Relaxed structures: amorphous B69Ca31 oxide

A learned potential made each cell by melting and quenching, and DFT then relaxed it at 0 K.

A cell of the glass, with its volume free (B30Ca14O59), relaxed in r2SCAN+rVV10:
103
Lattice="10.5773 0 0 0 10.5773 0 0 0 10.5773" pbc="T T T"
O 4.661 4.055 0.128
O 1.174 0.235 0.242
B 2.401 0.834 0.279
Ca 10.133 2.012 0.251
O 5.419 0.093 0.447
O 8.08 4.319 0.422
B 4.292 5.401 0.371
O 5.055 8.238 0.413
O 0.778 8.398 0.383
O 7.645 6.694 0.923
B 5.633 9.383 0.92
O 2.739 1.842 1.119
B 7.503 5.378 1.212
B 1.182 9.554 1.154
Ca 6.462 2.553 1.413
O 8.518 0.931 1.453
O 0.95 3.386 1.51
Ca 8.657 8.94 1.468
O 3.853 5.778 1.568
O 2.502 9.472 1.723
B 2.043 2.751 1.911
Ca 1.513 5.631 1.859
O 6.386 9.255 2.047
O 6.737 4.929 2.248
O 0.128 9.842 2.165
Ca 5.592 7.045 2.464
B 8.732 1.433 2.709
B 2.737 8.5 2.688
O 4.879 1.951 2.932
O 1.842 7.526 2.987
B 0.288 0.193 3.17
O 7.861 2.307 3.247
O 2.641 2.963 3.164
O 9.942 1.169 3.403
O 3.94 8.492 3.374
B 3.71 2.105 3.503
O 9.512 5.885 3.49
O 8.637 8.179 3.777
Ca 5.2 10.328 3.77
O 1.454 0.199 3.894
Ca 7.847 4.288 4.086
O 1.186 5.317 4.272
B 0.071 6.023 4.326
B 8.937 6.942 4.435
B 7.66 8.902 4.421
O 3.383 1.316 4.651
O 6.475 8.278 4.739
O 7.872 10.208 4.681
B 1.992 0.965 4.891
Ca 3.006 6.915 4.856
O 5.444 6.098 4.971
O 7.853 6.411 5.248
O 10.201 6.96 5.257
B 6.543 7.005 5.483
O 6.031 0.8 5.615
Ca 1.667 3.669 5.62
B 5.075 4.887 5.592
B 7.291 0.423 5.696
O 3.784 4.562 5.733
O 1.427 1.469 5.98
O 6.074 3.975 5.981
O 8.467 3.84 6.244
O 2.156 9.095 6.202
O 4.378 8.484 6.376
B 3.441 9.485 6.647
B 7.258 3.533 6.659
O 8.109 0.672 6.791
Ca 4.604 2.059 6.775
O 1.92 6.822 6.906
O 6.304 7.232 6.919
B 1.547 8.087 6.997
O 3.653 0.061 7.231
Ca 9.403 5.763 7.171
B 5.227 7.98 7.329
O 0.64 4.322 7.599
O 6.967 2.596 7.658
B 7.734 1.458 7.852
O 0.709 8.669 7.922
Ca 1.445 0.362 8.049
O 9.102 7.727 8.207
B 9.958 8.713 8.335
B 0.184 3.434 8.531
O 3.82 3.473 8.488
Ca 2.556 5.4 8.49
O 5.037 8.203 8.648
O 7.868 5.261 8.791
O 9.688 10.009 8.811
O 0.749 2.27 8.872
O 8.019 1.061 9.128
Ca 7.137 7.314 9.323
B 8.427 10.293 9.341
O 9.635 3.751 9.362
B 4.495 3.235 9.599
B 8.5 4.501 9.662
O 5.192 2.012 9.809
O 4.442 6.239 9.837
B 4.26 7.745 9.84
O 2.885 8.126 9.78
O 3.333 0.492 9.9
O 7.734 9.406 10.025
B 4.639 0.821 10.2
O 1.465 6.248 10.246
B 1.715 7.58 10.32

A cell of the glass, with its volume free (B30Ca14O59), relaxed in r2SCAN+rVV10:
103
Lattice="10.5752 0 0 0 10.5752 0 0 0 10.5752" pbc="T T T"
B 2.317 6.168 0.049
O 8.388 3.056 0.13
O 1.507 7.453 0.093
O 10.085 8.829 0.094
O 3.777 9.205 0.07
O 3.864 0.977 0.294
O 2.207 3.38 0.432
B 0.082 7.516 0.386
O 7.984 7.705 0.411
B 7.667 4.13 0.633
O 6.343 3.859 0.781
O 8.258 5.311 0.951
Ca 5.452 7.835 1.064
O 1.68 0.311 1.213
O 8.101 0.233 1.331
B 3 0.5 1.317
O 2.302 5.568 1.414
O 4.188 3.973 1.489
B 2.717 4.155 1.503
B 5.406 4.603 1.545
Ca 10.543 4.911 1.608
O 10.508 7.193 1.872
Ca 2.228 8.689 1.93
O 5.919 10.044 1.93
Ca 10.219 0.494 2.061
O 0.05 2.738 2.21
O 5.656 5.715 2.229
B 7.283 10.204 2.2
O 3.588 10.517 2.442
O 2.246 3.643 2.818
O 3.968 7.711 2.94
B 1.139 2.834 2.99
B 10.179 7.785 3.037
B 4.941 10.5 2.977
O 0.261 8.974 3.303
O 5.315 1.259 3.429
O 7.731 9.574 3.359
Ca 3.915 5.458 3.716
O 10.465 5.043 3.895
O 9.342 7.17 3.951
B 4.483 8.318 4.03
O 4.967 9.565 4.129
B 4.421 1.919 4.188
O 1.065 2.058 4.169
O 4.706 3.252 4.543
B 1.975 1.078 4.593
B 9.698 5.911 4.568
B 8.325 9.735 4.598
O 9.551 10.45 4.647
O 3.295 1.346 4.672
B 0.242 9.661 4.663
O 1.47 10.408 4.786
Ca 7.214 6.949 5.208
O 4.602 7.497 5.208
B 5.789 3.6 5.34
Ca 10.048 3.387 5.415
O 6.107 4.9 5.43
O 2.293 7.602 5.639
O 0.149 8.686 5.721
O 7.794 9.137 5.68
O 9.109 5.647 5.77
O 6.461 2.604 6.055
B 3.563 7.853 6.149
B 1.104 7.911 6.34
O 1.102 4.058 6.812
O 10.195 1.456 6.946
O 1.951 1.778 6.904
B 0.958 0.916 7.304
B 6.626 1.899 7.295
O 3.853 8.43 7.302
Ca 9.337 9.78 7.316
O 7.322 0.746 7.368
B 1.741 3.078 7.437
O 6.885 7.14 7.402
Ca 5.972 9.355 7.421
O 8.948 3.398 7.548
Ca 6.901 4.538 7.592
O 0.855 7.474 7.578
B 9.496 2.224 7.869
O 1.001 10.336 7.905
Ca 10.439 5.56 8.111
O 6.161 2.536 8.417
B 6.873 6.867 8.699
O 2.12 3.092 8.762
O 4.888 5.028 8.801
Ca 2.263 8.769 8.921
O 9.556 1.765 9.202
O 7.867 6.03 9.229
O 8.194 9.385 9.271
O 5.316 10.483 9.303
B 4.691 6.173 9.438
O 5.742 7.163 9.467
O 1.751 5.299 9.627
Ca 4.296 2.977 9.749
Ca 7.284 0.889 9.826
B 1.592 3.894 9.845
B 9.579 2.903 10.01
O 0.012 3.775 10.007
O 9.922 6.471 10.279
O 3.691 6.572 10.293
B 8.729 8.722 10.308
B 4.376 10.363 10.25
B 8.491 6.401 10.547

A cell of the glass, with its volume free (B30Ca13O58), relaxed in r2SCAN+rVV10:
101
Lattice="10.375 0 0 0 10.375 0 0 0 10.375" pbc="T T T"
O 5.841 0.671 0.049
B 2.407 4.049 0.057
Ca 0.389 6.798 0.145
B 0.468 9.864 0.1
O 3.622 3.452 0.205
B 3.424 6.298 0.157
O 1.751 0.048 0.254
O 6.04 3.702 0.337
B 9.152 3.526 0.504
O 2.245 5.355 0.477
B 4.79 4.357 0.6
O 9.482 4.878 0.774
O 5.689 8.143 0.878
B 6.371 1.152 1.222
O 7.716 1.178 1.244
Ca 7.745 9.036 1.168
O 9.997 9.898 1.183
O 9.662 2.569 1.328
O 8.705 7.011 1.295
O 3.551 7.146 1.299
B 8.59 5.688 1.464
O 3.457 0.798 1.696
B 4.787 7.654 1.712
B 2.164 0.157 1.756
B 8.652 1.834 2.12
O 4.508 4.612 2.101
O 2.249 9.183 2.315
O 5.667 1.257 2.391
O 7.704 5.184 2.399
O 0.863 7.224 2.401
O 1.176 0.883 2.54
B 10.306 0.096 2.557
B 4.362 0.8 2.731
B 1.108 8.505 2.685
O 9.232 0.878 3.031
O 8.074 2.834 3.047
B 7.361 3.977 2.982
Ca 2.616 5.937 3.066
O 4.932 7.533 3.124
B 4.987 4.416 3.341
O 7.087 8.654 3.366
O 0.137 9.248 3.409
O 6.198 3.942 3.683
Ca 0.066 2.887 3.754
Ca 9.046 7.229 3.758
B 6.003 7.995 3.88
O 4.184 0.422 3.984
O 2.098 3.745 3.973
O 10.036 5.147 4.174
Ca 6.538 0.315 4.55
O 4.178 4.661 4.476
Ca 2.03 0.168 4.826
B 3.128 3.697 4.797
O 1.313 6.65 5.116
B 0.449 5.516 5.175
O 5.939 7.922 5.265
O 0.715 1.803 5.716
O 7.06 5.844 5.653
B 0.692 7.775 5.775
O 3.425 2.948 5.896
O 9.717 7.694 5.918
O 8.347 0.578 6.014
B 6.731 7.089 6.098
B 8.064 1.876 6.183
O 6.72 2.311 6.223
O 1.48 8.782 6.205
O 9.016 2.881 6.263
O 0.407 4.893 6.421
B 10.314 2.383 6.609
Ca 5.439 4.404 6.597
O 5.622 0.205 6.651
O 3.271 0.587 6.77
B 3.469 2.067 7.039
B 4.421 10.278 7.24
B 6.008 1.529 7.256
Ca 8.567 5.323 7.269
O 7.202 7.545 7.302
O 4.471 6.328 7.484
Ca 8.743 9.221 7.455
B 0.979 5.496 7.574
O 4.791 2.219 7.694
O 2.34 5.332 7.674
O 0.171 2.594 7.976
O 2.551 2.369 8.137
B 3.322 6.213 8.109
Ca 2.134 9.024 8.283
O 6.884 1.31 8.379
O 0.15 6.117 8.408
O 4.31 9.571 8.382
O 6.784 4.574 8.52
B 1.355 2.774 8.608
Ca 5.652 7.665 8.981
B 6.754 0.352 9.328
O 3.01 7.037 9.265
O 7.367 9.541 9.334
O 0.156 9.128 9.372
B 6.955 3.899 9.662
Ca 3.758 1.308 9.839
O 1.332 3.4 9.847
O 8.218 3.323 9.936
O 4.619 5.581 10.25

A cell of the glass, with its volume free (B30Ca14O59), relaxed in r2SCAN+rVV10:
103
Lattice="10.722 0 0 0 10.722 0 0 0 10.722" pbc="T T T"
Ca 7.445 1.407 0.161
O 9.666 1.922 0.207
B 8.199 4.475 0.254
O 7.931 5.827 0.285
B 3.087 5.438 0.388
O 2.693 8.746 0.422
B 0.845 6.352 0.528
B 6.592 9.058 0.729
B 2.513 0.811 0.872
O 3.41 1.85 1.017
B 9.995 2.915 1.024
O 9.285 4.125 1.062
O 4.208 4.939 1.051
O 1.996 5.786 1.133
O 7.829 8.359 1.192
O 0.149 7.229 1.325
O 5.68 8.014 1.299
O 6.439 10.37 1.347
O 1.861 0.275 1.936
B 6.87 7.541 1.884
O 0.312 2.78 1.955
B 3.757 2.24 2.31
B 4.457 4.577 2.384
O 4.724 3.194 2.478
Ca 9.314 6.192 2.533
Ca 1.651 8.617 2.467
B 6.226 10.59 2.694
O 7.133 6.671 2.832
O 6.496 1.188 3.017
B 10.68 2.107 3.098
B 2.059 0.742 3.342
O 3.183 1.673 3.397
O 4.533 5.367 3.429
O 9.35 2.101 3.49
O 5.819 9.649 3.542
O 0.824 1.372 3.837
B 8.659 3.249 3.823
O 10.519 8.993 3.807
O 9.086 4.486 3.87
B 6.384 2.076 4.041
O 7.29 3.089 4.136
O 2.237 10.267 4.143
O 1.298 7.2 4.274
B 0.067 7.79 4.331
Ca 6.745 5.33 4.484
O 9.662 7.013 4.751
O 4.001 8.685 4.83
B 5.241 9.493 4.826
Ca 3.277 6.458 4.947
O 5.44 2.164 5.017
O 4.33 0.075 5.204
B 3.14 9.839 5.153
B 4.381 1.433 5.416
Ca 0.104 10.464 5.534
B 9.511 6.351 5.946
O 6.15 9.24 5.882
O 7.8 0.337 6.112
O 5.235 6.081 6.128
O 3.476 1.951 6.317
O 8.301 5.833 6.259
O 9.173 2.309 6.384
O 2.446 9.734 6.433
O 3.625 4.397 6.505
B 4.974 4.886 6.73
B 8.167 1.455 6.761
O 10.642 6.335 6.814
B 6.75 10.202 6.761
B 0.539 7.608 6.98
O 10.591 8.732 6.954
B 3.394 3.128 7.089
B 10.37 2.394 7.242
O 1.95 7.49 7.228
Ca 6.762 7.315 7.254
O 5.744 0.397 7.397
O 0.34 1.239 7.353
O 5.852 4.167 7.446
B 2.68 8.705 7.373
O 7.356 9.418 7.847
O 10.508 3.544 7.919
Ca 8.269 4.231 7.899
O 7.53 1.855 7.955
Ca 3.551 0.584 8.322
B 6.246 1.352 8.253
O 3.072 3.008 8.369
Ca 1.463 5.063 8.356
O 3.554 8.924 8.35
O 8.239 6.722 8.876
B 7.444 9.66 9.202
Ca 10.543 0.536 9.415
O 5.587 1.679 9.367
O 6.018 6.221 9.495
Ca 5.05 4.017 9.632
O 3.235 5.604 9.781
B 7.327 6.299 9.779
O 8.485 10.304 9.759
O 0.696 9.289 9.872
O 0.416 6.064 10.011
O 6.415 9.16 10.001
Ca 4.389 7.709 10.09
O 7.466 3.648 10.216
Ca 9.68 7.909 10.189
O 2.283 0.271 10.335
B 1.881 9.52 10.431
